Relaxed surfaces of ScAlBr6 (R3)

Miller indices refer to the conventional cell with roughly a = 6.4 Å, c = 18.6 Å. A slab's termination, or an adsorbate's site, needn't be the most stable one. Unless it was free, the lattice is the bulk crystal's, which may come from another functional.

A (0001) slab (3 Al, 18 Br and 3 Sc atoms), relaxed in r2SCAN+rVV10 with the first 8 atoms held:
24
Lattice="6.5118 0 0 -3.2559 5.6393 0 0 0 30.2453" pbc="T T F"
Br 4.481 0.051 13.651
Br 1.059 1.734 13.651
Br 4.228 3.855 13.651
Al 0 0 15.124
Sc 3.256 1.88 15.112
Br 2.032 0.071 16.595
Br 5.434 1.725 16.595
Br 2.301 3.844 16.595
Br 4.215 0.091 7.432
Br 1.227 1.944 7.432
Br 4.326 3.605 7.432
Al 3.256 1.88 8.907
Sc 0 3.76 8.903
Br 2.298 0.087 10.38
Br 5.287 1.947 10.38
Br 2.182 3.605 10.38
Br 0.969 1.975 19.866
Br -2.03 3.813 19.866
Br 1.062 5.491 19.866
Sc 0 0 21.329
Al 0 3.76 21.343
Br -0.953 1.966 22.813
Br 2.03 3.831 22.813
Br -1.077 5.482 22.813

A (10-17) slab (5 Al, 30 Br and 5 Sc atoms), relaxed in r2SCAN+rVV10 with the first 16 atoms held:
40
Lattice="6.5118 0 0 -3.2559 14.5462 0 0 0 27.174" pbc="T T F"
Br -1.223 13.031 11.462
Br 4.481 6.693 11.73
Sc 0 10.762 12.033
Br 5.557 0.173 12.258
Br 0.972 8.353 12.512
Al 3.256 12.468 12.822
Br 2.178 2.09 13.161
Br -2.196 10.272 13.417
Br 5.288 3.586 13.866
Br 1.225 11.794 14.134
Sc 0 1.317 14.437
Br 2.301 5.274 14.662
Br -2.284 13.454 14.916
Al 3.256 3.023 15.226
Br -1.077 7.191 15.565
Br 4.315 0.827 15.82
Br 4.195 1.181 6.996
Br 2.36 4.501 7.397
Al 2.906 2.378 8.381
Br -1.066 6.421 8.354
Br 2.042 7.933 9.046
Br 1.035 1.456 9.22
Sc 3.266 5.685 9.631
Br -0.947 9.608 9.843
Br 4.213 3.249 10.194
Al 0.008 7.38 10.415
Br 2.176 11.542 10.756
Br 1.065 5.175 10.993
Br 2.016 8.695 16.296
Br 1.229 2.336 16.541
Sc 3.258 6.409 16.837
Br -1.023 10.363 17.103
Br 4.218 4.013 17.329
Al -0.001 8.094 17.642
Br 2.331 12.594 18.091
Br 1.073 5.92 18.238
Br 4.499 7.43 18.951
Sc 0.381 11.455 18.978
Br 1.007 9.08 19.777
Br -0.94 12.71 20.569

A (01-15) slab (4 Al, 24 Br and 4 Sc atoms), relaxed in r2SCAN+rVV10 with the first 14 atoms held:
32
Lattice="6.5118 0 0 3.2559 11.26 0 0 0 27.5897" pbc="T T F"
Br 4.481 1.216 11.482
Sc 3.256 3.547 11.694
Br 2.301 6.003 11.851
Br 4.228 10.944 12.493
Al 6.512 1.985 12.74
Br 5.434 4.235 13.018
Br 7.571 9.174 13.661
Br 2.032 2.854 13.929
Br 4.481 7.769 14.588
Sc 3.256 10.1 14.8
Br 5.557 1.296 14.956
Br 7.484 6.237 15.598
Al 6.512 8.538 15.846
Br 5.434 10.787 16.123
Br 4.461 7.357 7.507
Br 7.793 6.094 8.289
Br 5.977 10.696 8.399
Sc 6.484 8.357 8.873
Br 4.215 4.406 9.382
Al 3.28 6.701 9.636
Br 8.824 8.976 9.914
Br 1.068 2.613 10.555
Br 5.312 7.525 10.98
Br 4.304 4.359 16.703
Br 8.537 9.411 17.038
Br 1.149 3.079 17.549
Sc 6.478 5.359 17.898
Br 5.555 7.831 18.047
Al 3.246 3.84 18.793
Br 2.1 5.874 19.421
Br 3.466 1.797 19.756
Br 5.24 4.764 20.102

A (10-14) slab (3 Al, 18 Br and 3 Sc atoms), relaxed in r2SCAN+rVV10 with the first 10 atoms held:
24
Lattice="6.5118 0 0 0 9.746 0 0 0 25.4123" pbc="T T F"
Br 1.225 3.492 10.787
Br 5.434 8.425 11.038
Br 4.228 4.908 11.954
Sc 3.256 7.361 12.084
Br 2.032 9.701 12.09
Br 5.557 1.394 13.278
Br 1.059 6.545 13.304
Al 0 8.82 13.27
Br 4.481 7.843 14.374
Br 2.178 3.029 14.626
Br 2.094 4.12 7.412
Br 0.508 0.699 7.8
Br 5.257 5.286 8.375
Sc 0.044 2.957 8.592
Br 4.24 2.214 9.631
Al 3.264 4.499 9.63
Br 2.315 6.797 9.672
Br 0.948 9.244 15.545
Br 5.327 4.254 15.556
Sc 6.506 1.955 15.699
Al 3.233 3.359 16.752
Br 4.382 1.273 17.161
Br 3.047 5.291 17.923
Br 1.236 2.321 17.956
